Relaxed structures: R-3c LaAlO3(01-12) on Pnma MoO3(100)

1 cell of LaAlO3(01-12) on 2 of MoO3(100), with [2-1-10] along [011]; the film is strained by +3.2% and −2.4% in the plane and +0.0% along its normal. The learned potential PET-MAD placed the film on the substrate, for up to three pairs of terminations. DFT then relaxed up to 6 Å on each side of the interface, with the rest of the substrate held and the rest of the film rigid, and the same atoms of each slab alone.

The interface (10 Al, 10 La, 12 Mo and 66 O atoms), relaxed in r2SCAN+rVV10:
98
Lattice="3.6869 3.9015 0 -3.6869 3.9015 0 0 0 53.76" pbc="T T F"
O -2.768 4.014 6.543
O 0.919 4.014 6.543
Mo -2.767 4.184 8.2
Mo 0.919 4.184 8.2
O 0.918 2.015 8.416
O 0.918 5.917 8.416
O -0.925 3.886 8.741
O 2.762 3.886 8.741
O -2.769 3.903 10.578
O 0.917 3.903 10.578
O -0.927 1.88 10.877
O -0.927 5.781 10.877
Mo -0.923 3.609 11.105
Mo 2.764 3.609 11.105
O -0.922 3.767 12.77
O 2.765 3.767 12.77
O 0.922 1.817 13.365
O 0.922 5.718 13.365
Mo 0.922 1.651 15.031
Mo 0.922 5.553 15.031
O -2.765 3.819 15.253
O 0.922 3.819 15.253
O -0.922 1.95 15.561
O -0.922 5.852 15.561
O 0.922 1.951 17.382
O 0.922 5.852 17.382
O -0.922 3.984 17.69
O 2.765 3.984 17.69
Mo -0.922 2.25 17.912
Mo -0.922 6.152 17.912
O -0.922 2.085 19.578
O -0.922 5.986 19.578
O -2.765 4.035 20.173
O 0.922 4.035 20.173
Mo -2.767 4.203 21.836
Mo 0.922 4.202 21.832
O 0.968 5.941 22.046
O 0.876 2.04 22.056
O 2.757 3.881 22.407
O -0.916 3.991 22.383
O -2.761 3.883 24.132
O 0.912 3.923 24.255
O -0.902 1.93 24.386
Mo -0.942 3.655 24.73
Mo 2.768 3.695 24.701
O -0.944 5.821 24.704
O 2.94 4.078 26.341
O -1.105 3.609 26.42
O -1.323 6.019 28.273
La -2.808 4.376 28.443
O 0.832 6.311 29.922
Al -1.059 6.284 30.046
O 2.692 4.345 30.089
Al -1.099 2.31 30.345
O 0.722 2.299 30.281
O -1.12 4.219 30.295
La 0.754 4.253 31.957
O -0.935 6.331 31.991
O -1.256 2.226 32.115
La -2.924 4.283 32.083
O 0.758 2.237 33.783
O -0.981 4.295 33.842
Al -1.084 6.239 33.926
Al -1.092 2.334 33.961
O 2.493 4.287 34.038
O 0.752 6.355 34.077
O -0.964 2.446 35.829
La -2.931 4.286 35.82
La 0.746 4.298 35.84
O -1.224 6.138 35.831
O 2.697 4.297 37.624
O 0.747 6.133 37.585
Al -1.097 2.345 37.72
Al -1.097 6.247 37.72
O -1.201 4.295 37.818
O 0.745 2.461 37.856
O -1.232 2.244 39.611
La -2.948 4.305 39.62
La 0.749 4.293 39.599
O -0.972 6.354 39.609
O 0.74 2.239 41.364
O -0.997 4.304 41.403
Al -1.104 2.353 41.5
Al -1.104 6.254 41.5
O 2.479 4.302 41.598
O 0.738 6.37 41.636
O -0.947 2.467 43.322
La -2.95 4.317 43.341
O -1.244 6.153 43.448
La 0.745 4.343 43.484
Al -1.084 2.386 45.085
O 2.623 4.372 45.148
O 0.774 6.297 45.178
O -1.202 4.247 45.356
Al -1.161 6.174 45.412
O 0.662 2.282 45.498
La -3.136 4.13 46.927
O -0.88 6.494 47.198

The strained slab of R-3c LaAlO3(01-12) alone (10 Al, 10 La and 30 O atoms), relaxed in r2SCAN+rVV10:
50
Lattice="3.6869 3.9015 0 -3.6869 3.9015 0 0 0 32" pbc="T T F"
O -1.347 6.019 6.512
La -2.797 4.455 6.794
O 0.83 6.351 8.2
O 2.685 4.383 8.348
Al -1.052 6.326 8.292
Al -1.113 2.346 8.63
O 0.712 2.332 8.554
O -1.125 4.259 8.569
La 0.746 4.285 10.233
O -0.944 6.373 10.26
O -1.262 2.254 10.394
La -2.935 4.313 10.368
O 0.75 2.268 12.06
O -0.989 4.328 12.113
Al -1.1 2.366 12.239
Al -1.092 6.273 12.2
O 2.485 4.32 12.315
O 0.744 6.388 12.353
O -0.973 2.478 14.105
La -2.939 4.318 14.096
La 0.738 4.33 14.117
O -1.232 6.171 14.107
O 2.689 4.329 15.9
O 0.739 6.165 15.861
Al -1.105 2.378 15.996
Al -1.105 6.279 15.996
O 0.737 2.494 16.133
O -1.209 4.327 16.094
O -1.239 2.277 17.887
La -2.956 4.338 17.896
La 0.741 4.326 17.876
O -0.98 6.387 17.885
O 0.732 2.271 19.641
O -1.005 4.337 19.679
Al -1.112 2.385 19.776
Al -1.112 6.287 19.776
O 2.471 4.335 19.874
O 0.73 6.402 19.912
O -0.955 2.5 21.598
La -2.958 4.349 21.617
O -1.252 6.185 21.724
La 0.737 4.376 21.761
Al -1.092 2.419 23.361
O 2.615 4.404 23.425
O 0.766 6.33 23.455
O -1.21 4.28 23.632
Al -1.169 6.206 23.688
O 0.654 2.315 23.774
La -3.144 4.163 25.203
O -0.888 6.526 25.474
